Relaxed structures: R-3m KDyS2(10-14) on Pnma Sb2Se3(100)

4 cells of KDyS2(10-14) on 3 of Sb2Se3(100), with [04-4-1] along [001]; the film is strained by +4.2% and −3.5% in the plane and +0.3% along its normal. The learned potential PET-MAD placed the film on the substrate, for up to three pairs of terminations. DFT then relaxed up to 6 Å on each side of the interface, with the rest of the substrate held and the rest of the film rigid, and the same atoms of each slab alone.

The interface (28 Dy, 28 K, 56 S, 48 Sb and 72 Se atoms), relaxed in r2SCAN+rVV10:
232
Lattice="0 11.6356 0 -11.9745 0 0 0 0 57.6" pbc="T T F"
Se -10.981 2.22 6.952
Se -6.989 2.22 6.952
Se -2.998 2.22 6.952
Sb -8.989 0.526 7.824
Sb -4.997 0.526 7.824
Sb -1.006 0.526 7.824
Se -8.986 5.281 7.769
Se -4.995 5.281 7.769
Se -1.004 5.281 7.769
Se -10.977 10.084 8.948
Se -6.986 10.084 8.948
Se -2.994 10.084 8.948
Sb -10.982 4.043 9.014
Sb -6.991 4.043 9.014
Sb -2.999 4.043 9.014
Sb -8.986 7.879 9.93
Sb -4.995 7.879 9.93
Sb -1.004 7.879 9.93
Se -8.983 1.492 10.202
Se -4.991 1.492 10.202
Se -1 1.492 10.202
Se -10.981 6.416 11.033
Se -6.989 6.416 11.033
Se -2.998 6.416 11.033
Sb -10.982 11.212 11.276
Sb -6.99 11.212 11.276
Sb -2.999 11.212 11.276
Se -8.981 9.385 12.101
Se -4.989 9.385 12.101
Se -0.998 9.385 12.101
Se -10.977 3.567 13.056
Se -6.985 3.567 13.056
Se -2.994 3.567 13.056
Sb -8.981 5.378 13.835
Sb -4.989 5.378 13.835
Sb -0.998 5.378 13.835
Se -8.981 0.633 14.047
Se -4.989 0.633 14.047
Se -0.998 0.633 14.047
Se -10.977 7.304 14.937
Se -6.985 7.304 14.937
Se -2.994 7.304 14.937
Sb -10.977 1.996 15.217
Sb -6.985 1.996 15.217
Sb -2.994 1.996 15.217
Sb -8.981 9.64 15.937
Sb -4.989 9.64 15.937
Sb -0.998 9.64 15.937
Se -8.981 4.331 16.217
Se -4.989 4.331 16.217
Se -0.998 4.331 16.217
Se -10.977 11.002 17.107
Se -6.985 11.002 17.107
Se -2.994 11.002 17.107
Sb -10.977 6.258 17.319
Sb -6.985 6.258 17.319
Sb -2.994 6.258 17.319
Se -8.981 8.068 18.098
Se -4.989 8.068 18.098
Se -0.998 8.068 18.098
Se -10.977 2.251 19.052
Se -6.985 2.251 19.052
Se -2.994 2.251 19.052
Sb -8.981 0.44 19.832
Sb -4.989 0.44 19.832
Sb -0.998 0.44 19.832
Se -8.981 5.184 20.044
Se -4.989 5.184 20.044
Se -0.998 5.184 20.044
Se -10.977 10.149 20.933
Se -6.985 10.149 20.933
Se -2.994 10.149 20.933
Sb -10.977 3.822 21.214
Sb -6.985 3.822 21.214
Sb -2.994 3.822 21.214
Sb -8.981 7.814 21.933
Sb -4.989 7.814 21.933
Sb -0.998 7.814 21.933
Se -8.981 1.487 22.214
Se -4.989 1.487 22.214
Se -0.998 1.487 22.214
Se -10.977 6.451 23.103
Se -6.985 6.451 23.103
Se -2.994 6.451 23.103
Sb -10.977 11.196 23.315
Sb -6.985 11.196 23.315
Sb -2.994 11.196 23.315
Se -8.981 9.385 24.094
Se -4.989 9.385 24.094
Se -0.998 9.385 24.094
Se -10.981 3.602 25.024
Se -6.925 3.587 24.972
Se -2.941 3.6 25.063
Sb -8.997 5.426 25.843
Sb -4.92 5.383 25.768
Se -8.965 0.692 26.029
Sb -0.924 5.566 25.961
Se -4.898 0.626 26.066
Se -1.002 0.648 26.127
Se -6.984 7.377 26.85
Se -10.895 7.262 27.036
Se -2.951 7.256 26.981
Sb -6.946 2.073 27.135
Sb -2.98 2.13 27.228
Sb -10.84 2.193 27.209
Sb -0.959 10.125 27.885
Sb -8.962 9.883 27.962
Sb -4.935 9.894 27.982
Se -8.914 4.206 28.151
Se -5.031 4.333 28.169
Se -0.944 4.312 28.242
Sb -6.832 6.338 29.166
Se -6.94 11.143 29.193
Se -10.961 11.137 29.301
Se -2.94 11.087 29.337
Sb -2.867 6.191 29.358
Sb -10.828 6.424 29.599
Se -4.924 8.027 30.02
Se -8.927 8.262 30.079
Se -0.982 7.91 30.17
K -0.735 0.864 32.351
S -1.058 4.046 32.362
S -4.002 1.098 32.531
K -9.733 3.706 32.514
K -3.677 9.635 32.627
S -10.058 6.762 32.653
K -6.731 6.719 32.78
S -6.95 9.79 32.786
S -9.479 0.664 32.936
Dy -6.67 0.793 32.949
S -6.514 3.604 32.936
Dy -3.718 3.731 32.942
Dy -0.783 6.692 32.933
Dy -9.641 9.558 32.913
S -3.561 6.497 33.001
S -0.452 9.483 33.063
S -6.726 0.884 35.577
K -0.513 3.595 35.612
S -3.737 3.768 35.562
S -0.776 6.683 35.588
S -9.709 9.581 35.573
Dy -9.546 0.709 35.692
K -3.496 0.682 35.67
Dy -6.562 3.63 35.69
K -9.534 6.495 35.73
Dy -3.558 6.549 35.72
Dy -0.54 9.457 35.718
K -6.507 9.432 35.781
S -0.32 0.552 35.898
S -9.316 3.438 35.882
S -6.329 6.352 35.915
S -3.323 9.266 35.907
S -9.492 0.675 38.451
S -6.498 3.584 38.451
S -3.505 6.493 38.451
S -0.511 9.402 38.451
K -6.3 0.503 38.65
Dy -0.31 0.504 38.65
Dy -9.291 3.413 38.65
K -3.306 3.412 38.65
Dy -6.297 6.322 38.65
K -0.312 6.321 38.65
K -9.293 9.23 38.65
Dy -3.304 9.231 38.65
S -3.106 0.331 38.847
S -0.113 3.24 38.847
S -9.094 6.149 38.847
S -6.1 9.057 38.847
S -0.313 0.483 41.393
S -9.294 3.392 41.393
S -6.3 6.301 41.393
S -3.306 9.21 41.393
K -9.095 0.311 41.591
Dy -3.106 0.312 41.591
K -6.102 3.22 41.591
Dy -0.112 3.221 41.591
Dy -9.093 6.13 41.591
K -3.108 6.128 41.591
Dy -6.099 9.038 41.591
K -0.114 9.037 41.591
S -5.902 0.138 41.789
S -2.908 3.047 41.789
S -11.889 5.956 41.789
S -8.895 8.865 41.789
S -3.108 0.29 44.334
S -0.115 3.199 44.334
S -9.096 6.108 44.334
S -6.102 9.017 44.334
K -11.891 0.118 44.533
Dy -5.901 0.119 44.533
K -8.897 3.027 44.533
Dy -2.907 3.028 44.533
Dy -11.888 5.937 44.533
K -5.904 5.936 44.533
Dy -8.895 8.846 44.533
K -2.91 8.845 44.533
S -5.704 2.855 44.731
S -2.71 5.763 44.731
S -11.691 8.672 44.731
S -8.697 11.581 44.731
S -5.893 0.093 47.296
S -2.899 3.002 47.296
S -11.88 5.91 47.296
S -8.886 8.819 47.296
Dy -5.662 2.816 47.493
K -11.7 2.858 47.492
Dy -2.669 5.725 47.493
K -8.706 5.767 47.492
Dy -11.65 8.634 47.493
K -5.713 8.676 47.492
Dy -8.656 11.543 47.493
K -2.719 11.585 47.492
S -8.485 2.681 47.581
S -5.492 5.59 47.581
S -2.498 8.499 47.581
S -11.479 11.408 47.581
Dy -8.569 2.746 50.212
S -5.739 2.875 50.228
Dy -5.575 5.655 50.212
S -2.746 5.784 50.228
Dy -2.581 8.564 50.212
S -11.727 8.693 50.228
Dy -11.562 11.473 50.212
S -8.733 11.601 50.228
S -11.244 2.481 50.606
K -2.515 2.681 50.6
S -8.25 5.39 50.606
K -11.496 5.59 50.6
S -5.257 8.299 50.606
K -8.502 8.499 50.6
S -2.263 11.208 50.606
K -5.509 11.408 50.6

The strained slab of R-3m KDyS2(10-14) alone (28 Dy, 28 K and 56 S atoms), relaxed in r2SCAN+rVV10:
112
Lattice="0 11.6356 0 -11.9745 0 0 0 0 32" pbc="T T F"
K -0.709 0.863 6.999
S -3.967 1.07 7.006
K -9.691 3.772 6.992
S -0.972 3.979 7.007
K -6.7 6.681 7.006
S -9.954 6.888 7.007
K -3.705 9.588 6.987
S -6.96 9.797 7.006
S -9.464 0.673 7.383
Dy -6.643 0.808 7.405
S -6.47 3.581 7.384
Dy -3.649 3.716 7.406
S -3.477 6.49 7.384
Dy -0.656 6.625 7.406
S -0.483 9.399 7.383
Dy -9.638 9.534 7.405
S -6.719 0.866 10.016
S -3.725 3.774 10.016
S -0.732 6.684 10.016
S -9.713 9.593 10.015
Dy -9.535 0.729 10.115
K -3.501 0.683 10.118
Dy -6.542 3.638 10.115
K -0.502 3.595 10.12
K -9.486 6.503 10.119
Dy -3.548 6.547 10.115
K -6.492 9.413 10.118
Dy -0.555 9.457 10.116
S -0.32 0.538 10.306
S -9.3 3.447 10.306
S -6.307 6.356 10.306
S -3.313 9.264 10.306
S -9.493 0.683 12.867
S -6.499 3.592 12.867
S -3.505 6.501 12.867
S -0.512 9.409 12.867
K -6.301 0.51 13.066
Dy -0.311 0.511 13.065
Dy -9.292 3.42 13.065
K -3.307 3.419 13.066
Dy -6.298 6.329 13.065
K -0.313 6.328 13.066
K -9.294 9.237 13.066
Dy -3.304 9.238 13.065
S -3.107 0.338 13.263
S -0.114 3.247 13.263
S -9.094 6.156 13.263
S -6.101 9.065 13.263
S -0.314 0.49 15.809
S -9.294 3.399 15.809
S -6.301 6.308 15.809
S -3.307 9.217 15.809
K -9.096 0.318 16.007
Dy -3.106 0.319 16.007
K -6.103 3.227 16.007
Dy -0.113 3.228 16.007
Dy -9.094 6.137 16.007
K -3.109 6.136 16.007
Dy -6.1 9.046 16.007
K -0.115 9.045 16.007
S -5.903 0.145 16.205
S -2.909 3.054 16.205
S -11.89 5.963 16.205
S -8.896 8.872 16.205
S -3.109 0.298 18.75
S -0.116 3.207 18.75
S -9.097 6.116 18.75
S -6.103 9.024 18.75
K -11.892 0.126 18.949
Dy -5.902 0.127 18.949
K -8.898 3.034 18.949
Dy -2.908 3.035 18.949
Dy -11.889 5.944 18.949
K -5.904 5.943 18.949
Dy -8.896 8.853 18.949
K -2.911 8.852 18.949
S -5.705 2.862 19.146
S -2.711 5.771 19.146
S -11.692 8.68 19.146
S -8.698 11.589 19.146
S -5.894 0.1 21.712
S -2.9 3.009 21.712
S -11.881 5.918 21.712
S -8.887 8.827 21.712
Dy -5.663 2.823 21.909
K -11.701 2.865 21.908
Dy -2.67 5.732 21.909
K -8.707 5.774 21.908
Dy -11.65 8.641 21.909
K -5.714 8.683 21.908
Dy -8.657 11.55 21.909
K -2.72 11.592 21.908
S -8.486 2.688 21.997
S -5.492 5.597 21.997
S -2.499 8.506 21.997
S -11.48 11.415 21.997
Dy -8.569 2.754 24.628
S -5.74 2.882 24.644
Dy -5.576 5.663 24.628
S -2.747 5.791 24.644
Dy -2.582 8.572 24.628
S -11.727 8.7 24.644
Dy -11.563 11.48 24.628
S -8.734 11.609 24.644
S -11.245 2.488 25.022
K -2.516 2.689 25.016
S -8.251 5.397 25.022
K -11.497 5.598 25.016
S -5.258 8.306 25.022
K -8.503 8.506 25.016
S -2.264 11.215 25.022
K -5.51 11.415 25.016
